Relaxed structures from a DFT study of the fcc Cu(001) / 3.5 O atoms per nm² / fcc Cu(001) junction

They can include metastable forms and reference structures, such as a clean host or a free molecule. Learned potentials proposed many of the starting structures, and made any amorphous part.

One of the parted halves (Cu62O), relaxed in r2SCAN with the first 27 atoms held:
63
Lattice="7.5851 0 0 0 7.5851 0 0 0 37" pbc="T T F"
Cu 1.264 1.264 6.5
Cu 3.793 1.264 6.5
Cu 6.321 1.264 6.5
Cu 1.264 3.793 6.5
Cu 3.793 3.793 6.5
Cu 6.321 3.793 6.5
Cu 1.264 6.321 6.5
Cu 3.793 6.321 6.5
Cu 6.321 6.321 6.5
Cu 0 0 8.288
Cu 2.528 0 8.288
Cu 5.057 0 8.288
Cu 0 2.528 8.288
Cu 2.528 2.528 8.288
Cu 5.057 2.528 8.288
Cu 0 5.057 8.288
Cu 2.528 5.057 8.288
Cu 5.057 5.057 8.288
Cu 1.264 1.264 10.076
Cu 3.793 1.264 10.076
Cu 6.321 1.264 10.076
Cu 1.264 3.793 10.076
Cu 3.793 3.793 10.076
Cu 6.321 3.793 10.076
Cu 1.264 6.321 10.076
Cu 3.793 6.321 10.076
Cu 6.321 6.321 10.076
Cu 0 0 11.866
Cu 2.529 0 11.868
Cu 5.056 0 11.868
Cu 0 2.53 11.869
Cu 2.532 2.533 11.87
Cu 5.053 2.533 11.87
Cu 0 5.055 11.869
Cu 2.532 5.052 11.871
Cu 5.053 5.052 11.871
Cu 1.273 1.273 13.65
Cu 6.312 1.272 13.65
Cu 1.273 6.313 13.65
Cu 6.312 6.312 13.65
Cu 3.792 1.266 13.666
Cu 1.266 3.793 13.666
Cu 3.793 3.793 13.691
Cu 6.32 3.793 13.666
Cu 3.793 6.32 13.666
Cu 0 0 15.36
Cu 2.514 0 15.451
Cu 5.071 0 15.451
Cu 0 2.514 15.451
Cu 2.533 2.533 15.48
Cu 5.052 2.534 15.481
Cu 0 5.071 15.451
Cu 2.533 5.052 15.48
Cu 5.052 5.051 15.481
Cu 3.792 1.261 17.143
Cu 1.261 3.793 17.143
Cu 6.325 3.792 17.143
Cu 3.792 6.324 17.143
Cu 1.285 1.285 17.237
Cu 6.3 1.285 17.236
Cu 1.285 6.3 17.236
Cu 6.3 6.3 17.236
O 0 0 17.988

One of the parted halves (Cu63O), relaxed in r2SCAN with the first 27 atoms held:
64
Lattice="7.5851 0 0 0 7.5851 0 0 0 37" pbc="T T F"
Cu 0 0 26.343
Cu 2.529 0 26.343
Cu 5.057 0 26.343
Cu 0 2.528 26.343
Cu 2.529 2.528 26.343
Cu 5.057 2.528 26.343
Cu 0 5.057 26.343
Cu 2.529 5.057 26.343
Cu 5.057 5.057 26.343
Cu 1.264 1.264 28.131
Cu 3.793 1.264 28.131
Cu 6.321 1.264 28.131
Cu 1.264 3.793 28.131
Cu 3.793 3.793 28.131
Cu 6.321 3.793 28.131
Cu 1.264 6.321 28.131
Cu 3.793 6.321 28.131
Cu 6.321 6.321 28.131
Cu 0 0 29.919
Cu 2.529 0 29.919
Cu 5.057 0 29.919
Cu 0 2.528 29.919
Cu 2.529 2.528 29.919
Cu 5.057 2.528 29.919
Cu 0 5.057 29.919
Cu 2.529 5.057 29.919
Cu 5.057 5.057 29.919
O 3.792 3.797 18.401
Cu 0.001 0.001 19.238
Cu 2.508 2.513 19.17
Cu 5.073 2.512 19.168
Cu 2.51 5.079 19.171
Cu 5.076 5.081 19.166
Cu 2.526 0.004 19.256
Cu 5.06 0.003 19.254
Cu 7.584 2.527 19.257
Cu 0 5.062 19.257
Cu 1.277 1.28 20.953
Cu 3.792 1.279 20.97
Cu 6.307 1.279 20.952
Cu 1.276 3.795 20.971
Cu 6.306 3.794 20.968
Cu 1.278 6.311 20.954
Cu 3.793 6.31 20.97
Cu 6.308 6.309 20.952
Cu 3.792 3.795 21.053
Cu 7.584 0.002 22.732
Cu 2.53 0.002 22.762
Cu 5.055 0.001 22.761
Cu 2.519 2.521 22.773
Cu 5.063 2.521 22.773
Cu 7.583 2.532 22.762
Cu -0.001 5.056 22.762
Cu 2.52 5.067 22.773
Cu 5.064 5.065 22.773
Cu 1.259 1.261 24.55
Cu 3.791 1.263 24.556
Cu 6.324 1.26 24.551
Cu 1.262 3.794 24.556
Cu 3.792 3.793 24.552
Cu 6.321 3.793 24.557
Cu 1.259 6.326 24.551
Cu 3.792 6.322 24.556
Cu 6.324 6.326 24.55

One of the parted halves (Cu71O), relaxed in r2SCAN with the first 27 atoms held:
72
Lattice="7.5851 0 0 0 7.5851 0 0 0 37" pbc="T T F"
Cu 0 0 26.343
Cu 2.529 0 26.343
Cu 5.057 0 26.343
Cu 0 2.528 26.343
Cu 2.529 2.528 26.343
Cu 5.057 2.528 26.343
Cu 0 5.057 26.343
Cu 2.529 5.057 26.343
Cu 5.057 5.057 26.343
Cu 1.264 1.264 28.131
Cu 3.793 1.264 28.131
Cu 6.321 1.264 28.131
Cu 1.264 3.793 28.131
Cu 3.793 3.793 28.131
Cu 6.321 3.793 28.131
Cu 1.264 6.321 28.131
Cu 3.793 6.321 28.131
Cu 6.321 6.321 28.131
Cu 0 0 29.919
Cu 2.529 0 29.919
Cu 5.057 0 29.919
Cu 0 2.528 29.919
Cu 2.529 2.528 29.919
Cu 5.057 2.528 29.919
Cu 0 5.057 29.919
Cu 2.529 5.057 29.919
Cu 5.057 5.057 29.919
O 2.518 0 16.612
Cu 1.253 1.28 17.398
Cu 3.825 1.255 17.425
Cu 1.253 6.309 17.396
Cu 3.826 6.332 17.425
Cu 6.328 1.266 17.488
Cu 1.23 3.794 17.486
Cu 6.324 3.793 17.475
Cu 6.328 6.32 17.488
Cu 5.019 2.544 19.139
Cu 5.019 5.042 19.139
Cu 0.024 0 19.201
Cu 5.056 0.001 19.192
Cu 0.015 2.512 19.17
Cu 2.545 2.539 19.161
Cu 2.545 5.048 19.16
Cu 0.016 5.074 19.168
Cu 2.534 0 19.272
Cu 6.318 3.793 20.939
Cu 1.262 1.276 20.986
Cu 3.803 1.279 20.977
Cu 6.322 1.267 20.971
Cu 1.268 3.793 20.965
Cu 3.791 3.793 20.959
Cu 1.261 6.31 20.986
Cu 3.804 6.306 20.976
Cu 6.322 6.318 20.971
Cu 2.531 0 22.756
Cu 5.061 0 22.76
Cu 7.584 0 22.77
Cu 2.532 2.534 22.765
Cu 5.06 2.533 22.758
Cu 7.583 2.532 22.759
Cu 2.53 5.053 22.766
Cu 5.058 5.051 22.758
Cu 7.581 5.054 22.759
Cu 3.794 1.263 24.547
Cu 6.321 3.793 24.548
Cu 3.794 6.322 24.548
Cu 1.267 1.264 24.551
Cu 6.321 1.267 24.553
Cu 1.263 3.792 24.551
Cu 3.795 3.793 24.556
Cu 1.266 6.321 24.551
Cu 6.32 6.319 24.552

One of the parted halves (Cu62O2), relaxed in r2SCAN with the first 27 atoms held:
64
Lattice="7.5851 0 0 0 7.5851 0 0 0 37" pbc="T T F"
Cu 1.264 1.264 6.5
Cu 3.793 1.264 6.5
Cu 6.321 1.264 6.5
Cu 1.264 3.793 6.5
Cu 3.793 3.793 6.5
Cu 6.321 3.793 6.5
Cu 1.264 6.321 6.5
Cu 3.793 6.321 6.5
Cu 6.321 6.321 6.5
Cu 0 0 8.288
Cu 2.528 0 8.288
Cu 5.057 0 8.288
Cu 0 2.528 8.288
Cu 2.528 2.528 8.288
Cu 5.057 2.528 8.288
Cu 0 5.057 8.288
Cu 2.528 5.057 8.288
Cu 5.057 5.057 8.288
Cu 1.264 1.264 10.076
Cu 3.793 1.264 10.076
Cu 6.321 1.264 10.076
Cu 1.264 3.793 10.076
Cu 3.793 3.793 10.076
Cu 6.321 3.793 10.076
Cu 1.264 6.321 10.076
Cu 3.793 6.321 10.076
Cu 6.321 6.321 10.076
Cu 0.002 0 11.861
Cu 5.053 0 11.876
Cu 0.001 2.532 11.877
Cu 2.528 2.531 11.874
Cu 5.053 2.532 11.863
Cu 0.004 5.056 11.866
Cu 2.533 5.051 11.865
Cu 5.054 5.056 11.874
Cu 2.529 7.582 11.866
Cu 1.262 1.262 13.649
Cu 6.323 6.324 13.648
Cu 3.786 1.261 13.662
Cu 6.308 1.278 13.656
Cu 1.269 3.798 13.677
Cu 3.797 3.789 13.682
Cu 6.324 3.799 13.662
Cu 1.28 6.305 13.656
Cu 3.788 6.316 13.677
Cu 0.002 7.584 15.367
Cu 5.054 0.006 15.462
Cu 2.509 2.498 15.451
Cu 5.036 2.549 15.468
Cu 7.579 2.532 15.461
Cu 2.557 5.027 15.477
Cu 0.026 5.088 15.469
Cu 5.086 5.076 15.451
Cu 2.498 7.558 15.469
Cu 3.767 1.263 17.131
Cu 6.322 3.819 17.132
Cu 1.251 1.278 17.216
Cu 6.26 1.326 17.226
Cu 1.27 3.719 17.202
Cu 3.867 6.314 17.203
Cu 6.308 6.334 17.216
Cu 1.221 6.364 17.648
O 2.515 5.071 17.671
O 7.528 0.059 18.05

One of the parted halves (Cu62O), relaxed in r2SCAN with the first 27 atoms held:
63
Lattice="7.5851 0 0 0 7.5851 0 0 0 37" pbc="T T F"
Cu 1.264 1.264 6.5
Cu 3.793 1.264 6.5
Cu 6.321 1.264 6.5
Cu 1.264 3.793 6.5
Cu 3.793 3.793 6.5
Cu 6.321 3.793 6.5
Cu 1.264 6.321 6.5
Cu 3.793 6.321 6.5
Cu 6.321 6.321 6.5
Cu 0 0 8.288
Cu 2.528 0 8.288
Cu 5.057 0 8.288
Cu 0 2.528 8.288
Cu 2.528 2.528 8.288
Cu 5.057 2.528 8.288
Cu 0 5.057 8.288
Cu 2.528 5.057 8.288
Cu 5.057 5.057 8.288
Cu 1.264 1.264 10.076
Cu 3.793 1.264 10.076
Cu 6.321 1.264 10.076
Cu 1.264 3.793 10.076
Cu 3.793 3.793 10.076
Cu 6.321 3.793 10.076
Cu 1.264 6.321 10.076
Cu 3.793 6.321 10.076
Cu 6.321 6.321 10.076
Cu 2.53 0 11.873
Cu 5.06 0 11.87
Cu 7.584 0.001 11.863
Cu 2.529 2.532 11.866
Cu 5.06 2.535 11.871
Cu 7.581 2.534 11.872
Cu 2.529 5.054 11.866
Cu 5.06 5.051 11.871
Cu 7.581 5.053 11.872
Cu 1.261 1.277 13.646
Cu 1.261 6.311 13.646
Cu 3.802 1.28 13.654
Cu 6.321 1.267 13.66
Cu 1.265 3.794 13.666
Cu 3.788 3.794 13.67
Cu 6.315 3.794 13.692
Cu 3.802 6.307 13.654
Cu 6.321 6.32 13.661
Cu 0.023 0.001 15.431
Cu 2.532 0.001 15.361
Cu 5.053 0.001 15.439
Cu 0.013 2.513 15.462
Cu 2.543 2.54 15.471
Cu 5.015 2.545 15.493
Cu 2.543 5.048 15.471
Cu 5.014 5.042 15.493
Cu 0.013 5.075 15.462
Cu 6.324 1.268 17.139
Cu 1.229 3.794 17.144
Cu 6.324 6.32 17.139
Cu 1.252 1.28 17.233
Cu 3.822 1.257 17.206
Cu 6.32 3.794 17.154
Cu 1.252 6.31 17.233
Cu 3.821 6.332 17.206
O 2.519 0.003 18.022

One of the parted halves (Cu63O), relaxed in r2SCAN with the first 27 atoms held:
64
Lattice="7.5851 0 0 0 7.5851 0 0 0 37" pbc="T T F"
Cu 0 0 26.343
Cu 2.529 0 26.343
Cu 5.057 0 26.343
Cu 0 2.528 26.343
Cu 2.529 2.528 26.343
Cu 5.057 2.528 26.343
Cu 0 5.057 26.343
Cu 2.529 5.057 26.343
Cu 5.057 5.057 26.343
Cu 1.264 1.264 28.131
Cu 3.793 1.264 28.131
Cu 6.321 1.264 28.131
Cu 1.264 3.793 28.131
Cu 3.793 3.793 28.131
Cu 6.321 3.793 28.131
Cu 1.264 6.321 28.131
Cu 3.793 6.321 28.131
Cu 6.321 6.321 28.131
Cu 0 0 29.919
Cu 2.529 0 29.919
Cu 5.057 0 29.919
Cu 0 2.528 29.919
Cu 2.529 2.528 29.919
Cu 5.057 2.528 29.919
Cu 0 5.057 29.919
Cu 2.529 5.057 29.919
Cu 5.057 5.057 29.919
O 1.27 1.265 18.395
Cu 2.549 2.548 19.164
Cu 7.569 2.547 19.163
Cu 5.058 5.056 19.234
Cu 2.549 7.567 19.164
Cu 7.57 7.567 19.163
Cu 5.059 2.532 19.253
Cu 2.533 5.057 19.252
Cu 7.584 5.057 19.251
Cu 5.06 7.581 19.252
Cu 3.781 3.78 20.949
Cu 6.336 3.779 20.949
Cu 3.781 6.334 20.949
Cu 6.336 6.334 20.948
Cu 1.266 1.264 21.05
Cu 3.781 1.264 20.964
Cu 6.337 1.264 20.964
Cu 1.266 3.779 20.966
Cu 1.266 6.335 20.966
Cu 5.058 5.057 22.729
Cu 5.058 0.003 22.758
Cu 2.538 2.536 22.77
Cu 5.058 2.526 22.758
Cu 7.578 2.537 22.77
Cu 0.003 5.057 22.758
Cu 2.528 5.057 22.758
Cu 2.538 7.577 22.77
Cu 7.578 7.577 22.77
Cu 1.265 1.264 24.55
Cu 3.797 3.797 24.548
Cu 6.317 3.797 24.548
Cu 3.798 6.316 24.548
Cu 6.317 6.316 24.548
Cu 3.794 1.264 24.555
Cu 6.32 1.264 24.555
Cu 1.265 3.794 24.554
Cu 1.265 6.32 24.554

One of the parted halves (Cu54O), relaxed in r2SCAN with the first 27 atoms held:
55
Lattice="7.5851 0 0 0 7.5851 0 0 0 37" pbc="T T F"
Cu 1.264 1.264 6.5
Cu 3.793 1.264 6.5
Cu 6.321 1.264 6.5
Cu 1.264 3.793 6.5
Cu 3.793 3.793 6.5
Cu 6.321 3.793 6.5
Cu 1.264 6.321 6.5
Cu 3.793 6.321 6.5
Cu 6.321 6.321 6.5
Cu 0 0 8.288
Cu 2.528 0 8.288
Cu 5.057 0 8.288
Cu 0 2.528 8.288
Cu 2.528 2.528 8.288
Cu 5.057 2.528 8.288
Cu 0 5.057 8.288
Cu 2.528 5.057 8.288
Cu 5.057 5.057 8.288
Cu 1.264 1.264 10.076
Cu 3.793 1.264 10.076
Cu 6.321 1.264 10.076
Cu 1.264 3.793 10.076
Cu 3.793 3.793 10.076
Cu 6.321 3.793 10.076
Cu 1.264 6.321 10.076
Cu 3.793 6.321 10.076
Cu 6.321 6.321 10.076
Cu 0 0 11.896
Cu 2.528 0 11.874
Cu 5.057 0 11.874
Cu 0 2.529 11.874
Cu 2.521 2.521 11.864
Cu 5.064 2.521 11.864
Cu 0.001 5.057 11.873
Cu 2.521 5.064 11.864
Cu 5.064 5.065 11.864
Cu 3.792 3.793 13.585
Cu 1.277 1.277 13.682
Cu 3.793 1.278 13.668
Cu 6.309 1.278 13.682
Cu 1.276 3.794 13.668
Cu 6.309 3.794 13.667
Cu 1.277 6.309 13.683
Cu 3.794 6.308 13.668
Cu 6.31 6.309 13.682
Cu 0 0 15.405
Cu 2.525 0.001 15.381
Cu 5.061 0.001 15.38
Cu 0 2.526 15.381
Cu 0.001 5.06 15.382
Cu 2.506 2.507 15.469
Cu 5.081 2.508 15.468
Cu 2.506 5.081 15.47
Cu 5.081 5.081 15.47
O 3.794 3.794 16.214

One of the parted halves (Cu71O), relaxed in r2SCAN with the first 27 atoms held:
72
Lattice="7.5851 0 0 0 7.5851 0 0 0 37" pbc="T T F"
Cu 0 0 26.343
Cu 2.529 0 26.343
Cu 5.057 0 26.343
Cu 0 2.528 26.343
Cu 2.529 2.528 26.343
Cu 5.057 2.528 26.343
Cu 0 5.057 26.343
Cu 2.529 5.057 26.343
Cu 5.057 5.057 26.343
Cu 1.264 1.264 28.131
Cu 3.793 1.264 28.131
Cu 6.321 1.264 28.131
Cu 1.264 3.793 28.131
Cu 3.793 3.793 28.131
Cu 6.321 3.793 28.131
Cu 1.264 6.321 28.131
Cu 3.793 6.321 28.131
Cu 6.321 6.321 28.131
Cu 0 0 29.919
Cu 2.529 0 29.919
Cu 5.057 0 29.919
Cu 0 2.528 29.919
Cu 2.529 2.528 29.919
Cu 5.057 2.528 29.919
Cu 0 5.057 29.919
Cu 2.529 5.057 29.919
Cu 5.057 5.057 29.919
O 7.583 7.583 16.651
Cu 1.286 1.287 17.395
Cu 6.298 1.286 17.395
Cu 1.287 6.3 17.395
Cu 6.298 6.298 17.394
Cu 3.792 1.258 17.489
Cu 1.259 3.793 17.488
Cu 6.327 3.792 17.488
Cu 3.792 6.325 17.489
Cu 2.513 0 19.181
Cu 5.071 -0.001 19.181
Cu 0 2.513 19.181
Cu 2.532 2.532 19.152
Cu 5.052 2.532 19.151
Cu 0 5.072 19.181
Cu 2.532 5.053 19.152
Cu 5.053 5.052 19.151
Cu -0.001 -0.001 19.272
Cu 3.793 3.792 20.939
Cu 1.272 1.272 20.982
Cu 3.792 1.266 20.964
Cu 6.312 1.272 20.982
Cu 1.266 3.793 20.964
Cu 6.319 3.792 20.964
Cu 1.272 6.312 20.982
Cu 3.793 6.318 20.964
Cu 6.312 6.312 20.982
Cu 0 0 22.766
Cu 2.532 0 22.762
Cu 5.054 0 22.762
Cu 0 2.53 22.762
Cu 2.533 2.532 22.759
Cu 5.053 2.532 22.759
Cu 0 5.055 22.762
Cu 2.533 5.053 22.759
Cu 5.052 5.052 22.759
Cu 1.265 1.265 24.551
Cu 3.793 1.265 24.55
Cu 6.321 1.265 24.551
Cu 1.265 3.792 24.55
Cu 3.793 3.793 24.551
Cu 6.32 3.792 24.55
Cu 1.264 6.32 24.551
Cu 3.793 6.32 24.551
Cu 6.321 6.32 24.551

One of the parted halves (Cu62O2), relaxed in r2SCAN with the first 27 atoms held:
64
Lattice="7.5851 0 0 0 7.5851 0 0 0 37" pbc="T T F"
Cu 1.264 1.264 6.5
Cu 3.793 1.264 6.5
Cu 6.321 1.264 6.5
Cu 1.264 3.793 6.5
Cu 3.793 3.793 6.5
Cu 6.321 3.793 6.5
Cu 1.264 6.321 6.5
Cu 3.793 6.321 6.5
Cu 6.321 6.321 6.5
Cu 0 0 8.288
Cu 2.528 0 8.288
Cu 5.057 0 8.288
Cu 0 2.528 8.288
Cu 2.528 2.528 8.288
Cu 5.057 2.528 8.288
Cu 0 5.057 8.288
Cu 2.528 5.057 8.288
Cu 5.057 5.057 8.288
Cu 1.264 1.264 10.076
Cu 3.793 1.264 10.076
Cu 6.321 1.264 10.076
Cu 1.264 3.793 10.076
Cu 3.793 3.793 10.076
Cu 6.321 3.793 10.076
Cu 1.264 6.321 10.076
Cu 3.793 6.321 10.076
Cu 6.321 6.321 10.076
Cu 0 0 11.859
Cu 2.528 2.53 11.86
Cu 5.056 2.532 11.873
Cu 7.582 2.534 11.869
Cu 2.53 5.056 11.873
Cu 5.055 5.056 11.864
Cu 7.584 5.056 11.877
Cu 2.533 7.581 11.87
Cu 5.057 7.584 11.876
Cu 1.268 1.267 13.637
Cu 3.794 1.275 13.662
Cu 6.316 1.266 13.654
Cu 1.274 3.794 13.663
Cu 3.784 3.783 13.672
Cu 6.3 3.807 13.671
Cu 1.266 6.315 13.655
Cu 3.807 6.3 13.672
Cu 6.326 6.327 13.663
Cu 7.578 2.532 15.371
Cu 2.532 7.577 15.371
Cu 0.04 0.041 15.45
Cu 5.075 0.021 15.45
Cu 2.509 2.508 15.492
Cu 5.007 2.544 15.494
Cu 2.543 5.005 15.492
Cu 5.03 5.029 15.487
Cu 0.02 5.076 15.451
Cu 6.335 6.337 17.115
Cu 3.811 1.217 17.181
Cu 6.305 1.275 17.196
Cu 1.222 3.81 17.179
Cu 6.283 3.851 17.197
Cu 1.273 6.305 17.195
Cu 3.849 6.279 17.196
Cu 1.259 1.257 17.594
O 7.541 2.554 18.034
O 2.554 7.537 18.036

One of the parted halves (Cu63), relaxed in r2SCAN with the first 27 atoms held:
63
Lattice="7.5851 0 0 0 7.5851 0 0 0 37" pbc="T T F"
Cu 0 0 26.343
Cu 2.529 0 26.343
Cu 5.057 0 26.343
Cu 0 2.528 26.343
Cu 2.529 2.528 26.343
Cu 5.057 2.528 26.343
Cu 0 5.057 26.343
Cu 2.529 5.057 26.343
Cu 5.057 5.057 26.343
Cu 1.264 1.264 28.131
Cu 3.793 1.264 28.131
Cu 6.321 1.264 28.131
Cu 1.264 3.793 28.131
Cu 3.793 3.793 28.131
Cu 6.321 3.793 28.131
Cu 1.264 6.321 28.131
Cu 3.793 6.321 28.131
Cu 6.321 6.321 28.131
Cu 0 0 29.919
Cu 2.529 0 29.919
Cu 5.057 0 29.919
Cu 0 2.528 29.919
Cu 2.529 2.528 29.919
Cu 5.057 2.528 29.919
Cu 0 5.057 29.919
Cu 2.529 5.057 29.919
Cu 5.057 5.057 29.919
Cu 0.001 0.001 19.24
Cu 2.529 0 19.241
Cu 2.528 2.529 19.241
Cu 5.056 2.527 19.241
Cu 7.584 2.529 19.241
Cu -0.001 5.057 19.241
Cu 2.528 5.057 19.241
Cu 5.056 5.056 19.24
Cu 5.057 7.584 19.24
Cu 1.264 1.265 20.97
Cu 3.793 1.264 20.97
Cu 6.321 1.264 20.97
Cu 1.263 3.793 20.97
Cu 3.792 3.792 20.97
Cu 6.32 3.792 20.97
Cu 1.264 6.321 20.97
Cu 3.793 6.321 20.97
Cu 6.321 6.321 20.97
Cu 0 0 22.763
Cu 2.529 0 22.763
Cu 5.057 0 22.763
Cu 0 2.529 22.763
Cu 2.528 2.528 22.763
Cu 5.056 2.528 22.763
Cu 0 5.057 22.763
Cu 2.528 5.057 22.763
Cu 5.057 5.056 22.763
Cu 1.264 1.264 24.553
Cu 3.792 1.264 24.553
Cu 6.321 1.264 24.553
Cu 1.264 3.793 24.554
Cu 3.793 3.792 24.553
Cu 6.32 3.793 24.553
Cu 1.264 6.321 24.554
Cu 3.793 6.321 24.553
Cu 6.321 6.321 24.553
